Relaxed structures: Cmcm YSi(111) on Pm-3m VRh3(110)

2 cells of YSi(111) on 3 of VRh3(110), with [11-2] along [1-11]; the film is strained by +1.1% and −4.8% in the plane and +0.6% along its normal. The learned potential PET-MAD placed the film on the substrate, for up to three pairs of terminations. DFT then relaxed up to 6 Å on each side of the interface, with the rest of the substrate held and the rest of the film rigid, and the same atoms of each slab alone.

The interface (45 Rh, 20 Si, 15 V and 20 Y atoms), relaxed in r2SCAN+rVV10:
100
Lattice="3.7693 5.3306 0 -7.5386 5.3306 0 0 0 40.32" pbc="T T F"
Rh -5.647 4.675 7.087
Rh -1.878 4.675 7.087
Rh 1.891 4.675 7.087
Rh -3.77 2.704 8.22
Rh 0 2.704 8.22
Rh -3.77 8.035 8.22
V 0.002 0.048 8.325
V -3.767 5.378 8.325
V 0.002 5.378 8.325
Rh -1.887 1.339 9.486
Rh -5.656 6.67 9.486
Rh -1.887 6.67 9.486
Rh -1.886 3.96 9.565
Rh 1.883 3.96 9.565
Rh -1.886 9.29 9.565
V 0.002 2.655 10.8
V -3.767 7.985 10.8
V 0.002 7.985 10.8
Rh -0.001 0.003 10.875
Rh -3.77 5.334 10.875
Rh -0.001 5.334 10.875
Rh -1.886 1.334 12.174
Rh -5.656 3.999 12.191
Rh -1.886 3.999 12.191
Rh 1.883 3.999 12.191
Rh -5.656 6.665 12.174
Rh -1.886 6.665 12.174
V 0 0 13.498
Rh -3.769 2.665 13.498
Rh 0 2.665 13.498
V -3.769 5.331 13.498
V 0 5.331 13.498
Rh -3.769 7.996 13.498
Rh -1.871 1.328 14.784
Rh -1.894 3.996 14.82
Rh 1.9 3.994 14.85
Rh -5.644 6.664 14.849
Rh -1.901 6.666 14.842
Rh -1.896 9.335 14.836
V 0.029 2.65 16.098
Rh 0 5.336 16.104
Rh -0.006 0.029 16.179
V -3.803 2.693 16.155
Rh -3.771 5.3 16.176
V -3.78 8.015 16.182
Rh -1.927 1.374 17.422
Rh -1.847 4.028 17.479
Rh 1.907 3.978 17.547
Rh -1.967 9.297 17.518
Rh -5.573 6.635 17.568
Rh -1.91 6.71 17.621
V -0.057 5.469 18.53
Rh 0.05 2.543 18.687
V 3.691 5.306 18.717
V -3.629 5.373 18.771
Rh -3.754 2.818 18.9
Rh -3.882 7.959 19.203
Si -1.979 1.659 19.857
Rh -1.392 4.177 20.084
Rh -5.696 4.54 20.083
Rh 1.478 4.628 20.191
Y -1.506 6.938 21.018
Si -4.261 6.247 21.093
Y 0.501 1.676 21.317
Y -4.376 9.034 21.973
Y -2.809 3.75 22.147
Si 0.053 4.417 22.161
Si -5.501 4.468 22.395
Si -1.163 5.657 23.899
Si -6.864 5.661 23.99
Y 1.625 6.241 24.142
Y -4.019 6.285 24.15
Y 0.469 3.128 24.781
Y -1.392 8.425 24.818
Si -2.366 3.763 25.012
Si -4.261 9.106 24.985
Si -3.675 4.939 26.758
Si 1.979 4.939 26.758
Y -6.535 5.596 26.942
Y -0.881 5.596 26.942
Y -2.013 2.42 27.568
Y -3.897 7.751 27.568
Si 0.781 3.076 27.75
Si -1.104 8.406 27.75
Si -0.48 4.243 29.516
Si -2.365 9.573 29.516
Y -3.335 4.886 29.7
Y 2.319 4.886 29.7
Y 1.184 1.721 30.32
Y -0.701 7.052 30.32
Si -1.671 2.379 30.498
Si -3.556 7.709 30.498
Si -2.947 3.502 32.36
Y -5.794 4.221 32.426
Y -0.14 4.221 32.426
Si -4.832 8.832 32.36
Y -1.347 1.072 33.063
Y -3.232 6.402 33.063
Si -6.134 7.052 33.295
Si -0.48 7.052 33.295

The strained slab of Cmcm YSi(111) alone (20 Si and 20 Y atoms), relaxed in r2SCAN+rVV10:
40
Lattice="3.7693 5.3306 0 -7.5386 5.3306 0 0 0 25.6" pbc="T T F"
Si -4.256 6.297 6.733
Si 1.398 6.297 6.733
Y 0.394 1.644 6.961
Y -1.491 6.974 6.961
Y -2.697 3.818 7.609
Y -4.582 9.149 7.609
Si -5.561 4.539 7.667
Si 0.093 4.539 7.667
Si -6.85 5.679 9.547
Si -1.196 5.679 9.547
Y -4.055 6.323 9.7
Y 1.599 6.323 9.7
Y 0.469 3.165 10.328
Y -1.416 8.496 10.328
Si -2.388 3.801 10.517
Si -4.272 9.131 10.517
Si -3.668 4.96 12.303
Si 1.986 4.96 12.303
Y -6.528 5.617 12.487
Y -0.875 5.617 12.487
Y -2.006 2.441 13.113
Y -3.89 7.772 13.113
Si 0.788 3.097 13.295
Si -1.097 8.428 13.295
Si -0.474 4.264 15.061
Si -2.358 9.595 15.061
Y -3.328 4.908 15.245
Y 2.326 4.908 15.245
Y 1.191 1.743 15.865
Y -0.694 7.073 15.865
Si -1.664 2.4 16.044
Si -3.549 7.731 16.044
Si -2.941 3.523 17.905
Si -4.825 8.854 17.905
Y -5.787 4.242 17.971
Y -0.133 4.242 17.971
Y -1.34 1.093 18.608
Y -3.225 6.424 18.608
Si -6.127 7.074 18.84
Si -0.473 7.073 18.84

The interface (45 Rh, 20 Si, 15 V and 20 Y atoms), relaxed in r2SCAN+rVV10:
100
Lattice="3.7693 5.3306 0 -7.5386 5.3306 0 0 0 40.32" pbc="T T F"
Rh -3.77 5.327 7.398
Rh 0 5.327 7.398
Rh -3.77 10.657 7.398
V -3.769 2.665 7.545
V 0 2.665 7.545
V -3.769 7.996 7.545
Rh -1.884 1.345 8.559
Rh -1.886 3.982 8.561
Rh 1.884 3.982 8.561
Rh -5.653 6.676 8.559
Rh -1.884 6.676 8.559
Rh -1.886 9.313 8.561
V 0 0.002 9.948
V -3.769 5.333 9.948
V 0 5.333 9.948
Rh 0 2.664 9.961
Rh -3.77 7.995 9.961
Rh 0 7.995 9.961
Rh -5.655 4.001 11.282
Rh -1.885 4.001 11.282
Rh 1.884 4.001 11.282
Rh -5.654 6.658 11.281
Rh -1.885 6.658 11.281
Rh 1.884 6.658 11.281
Rh 0 0 12.613
V -3.769 2.665 12.613
V 0 2.665 12.613
Rh -3.769 5.331 12.613
Rh 0 5.331 12.613
V -3.769 7.996 12.613
Rh -1.885 1.333 13.946
Rh -5.654 3.998 13.946
Rh -1.885 3.998 13.946
Rh 1.885 3.998 13.946
Rh -5.654 6.663 13.946
Rh -1.885 6.663 13.946
V 3.761 5.333 15.222
Rh -0.032 2.648 15.266
V -3.768 5.351 15.319
Rh -3.757 7.994 15.286
Rh 0.016 7.977 15.261
V -0.008 5.319 15.356
Rh -5.64 6.624 16.515
Rh -5.57 3.959 16.565
Rh 1.826 3.966 16.618
Rh -1.859 6.636 16.622
Rh 1.835 6.627 16.59
Rh -1.936 4.001 16.677
Rh -3.759 10.513 17.661
V -0.037 2.925 17.833
V -3.779 7.919 17.932
Rh -3.832 5.385 17.963
V -0.033 8.007 18.004
Rh 0.092 5.309 18.19
Rh -6.084 6.82 19.096
Rh -1.316 1.395 19.165
Rh -2.021 9.414 19.207
Rh -1.886 6.719 19.264
Rh -2.133 3.921 19.438
Rh 2.331 3.971 19.551
Si -7.335 5.389 20.63
Y -4.408 6.083 20.967
Y 0.94 6.192 21.107
Si -1.655 5.441 21.167
Y -0.026 2.932 21.422
Y -1.947 8.289 21.685
Si -4.822 8.952 21.909
Si -2.891 3.611 21.952
Si 1.412 4.733 23.668
Si -4.248 4.76 23.68
Y -7.094 5.415 23.812
Y -1.438 5.386 23.926
Y -2.576 2.236 24.489
Y -4.469 7.575 24.473
Si 0.215 2.882 24.642
Si -1.672 8.233 24.686
Si -1.073 4.047 26.447
Si -2.957 9.377 26.447
Y -3.934 4.704 26.631
Y 1.72 4.704 26.631
Y 0.589 1.528 27.257
Y -1.296 6.858 27.257
Si -2.271 2.183 27.439
Si -4.156 7.514 27.439
Si -3.533 3.35 29.205
Si 2.121 3.35 29.205
Y -0.733 3.994 29.389
Y -2.618 9.325 29.389
Y -3.753 6.16 30.009
Y 1.901 6.159 30.009
Si 0.93 1.486 30.188
Si -0.954 6.817 30.188
Si -0.346 2.609 32.049
Si -2.23 7.94 32.049
Y -3.192 3.329 32.115
Y -5.077 8.659 32.115
Y -6.284 5.51 32.752
Y -0.63 5.51 32.752
Si -3.533 6.16 32.984
Si 2.122 6.16 32.984

The interface (45 Rh, 20 Si, 15 V and 20 Y atoms), relaxed in r2SCAN+rVV10:
100
Lattice="3.7693 5.3306 0 -7.5386 5.3306 0 0 0 40.32" pbc="T T F"
Rh -5.651 4.041 7.355
Rh -1.881 4.041 7.355
Rh 1.888 4.041 7.355
Rh -5.653 6.616 7.355
Rh -1.884 6.616 7.355
Rh 1.885 6.616 7.355
V -7.534 5.332 8.512
V -3.765 5.332 8.512
V 0.004 5.332 8.512
Rh -3.769 2.666 8.637
Rh 0.001 2.666 8.637
Rh -3.769 7.997 8.637
Rh -1.884 1.337 9.933
Rh -1.886 3.993 9.935
Rh 1.883 3.992 9.935
Rh -5.654 6.668 9.933
Rh -1.884 6.668 9.933
Rh -1.886 9.323 9.935
V -3.766 2.667 11.213
V 0.004 2.667 11.213
V -3.766 7.997 11.213
Rh 0.001 0 11.268
Rh -3.769 5.331 11.268
Rh 0.001 5.331 11.268
Rh -1.885 1.333 12.565
Rh -5.654 3.998 12.565
Rh -1.885 3.998 12.565
Rh 1.885 3.998 12.565
Rh -5.654 6.663 12.565
Rh -1.885 6.663 12.565
V 0 0 13.898
Rh -3.769 2.665 13.898
Rh 0 2.665 13.898
V -3.769 5.331 13.898
V 0 5.331 13.898
Rh -3.769 7.996 13.898
Rh -1.883 1.338 15.235
Rh -1.878 3.99 15.244
Rh -5.665 6.66 15.223
Rh -1.892 9.33 15.212
Rh 1.893 3.976 15.272
Rh -1.871 6.669 15.254
V -3.739 2.647 16.499
Rh -3.765 5.316 16.506
Rh 3.749 5.331 16.543
V -3.767 8.009 16.511
V -0.046 2.692 16.553
Rh 0.03 5.297 16.553
Rh -1.933 1.387 17.915
Rh -1.894 9.301 17.855
Rh -1.86 4.033 17.99
Rh -1.847 6.656 17.993
Rh -5.641 6.867 17.956
Rh 1.979 4.091 18.269
V -7.318 5.428 18.904
V -3.933 5.512 18.866
V 0.018 5.358 18.997
Rh -3.767 2.78 19.226
Rh -0.269 2.498 19.606
Rh -3.527 7.937 19.614
Si -5.484 4.111 20.514
Y -2.498 4.83 21.114
Si 0.277 4.242 21.162
Y 2.944 4.92 21.288
Y -5.641 6.996 21.428
Y 0.005 7.058 21.752
Si -2.88 7.727 21.932
Si -0.941 2.383 22.016
Si -2.311 3.534 23.732
Si -4.179 8.826 23.733
Y -5.155 4.173 23.847
Y 0.516 4.156 23.965
Y -0.625 1.006 24.547
Y -2.515 6.348 24.516
Si -5.375 6.963 24.681
Si 0.276 6.999 24.729
Si 0.876 2.814 26.494
Si -1.009 8.145 26.494
Y -1.985 3.471 26.678
Y -3.869 8.802 26.678
Y -5.001 5.626 27.304
Y 0.653 5.626 27.304
Si -0.323 0.951 27.486
Si -2.207 6.281 27.486
Si -1.584 2.118 29.252
Si -3.469 7.448 29.252
Y 1.216 2.761 29.436
Y -0.669 8.092 29.436
Y -1.804 4.927 30.056
Y -3.689 10.258 30.056
Si -4.659 5.585 30.235
Si 0.995 5.584 30.235
Si -5.935 6.707 32.096
Si -0.281 6.707 32.096
Y -1.244 2.096 32.162
Y -3.128 7.427 32.162
Y -4.335 4.277 32.799
Y 1.319 4.277 32.799
Si -1.584 4.927 33.031
Si -3.468 10.258 33.031
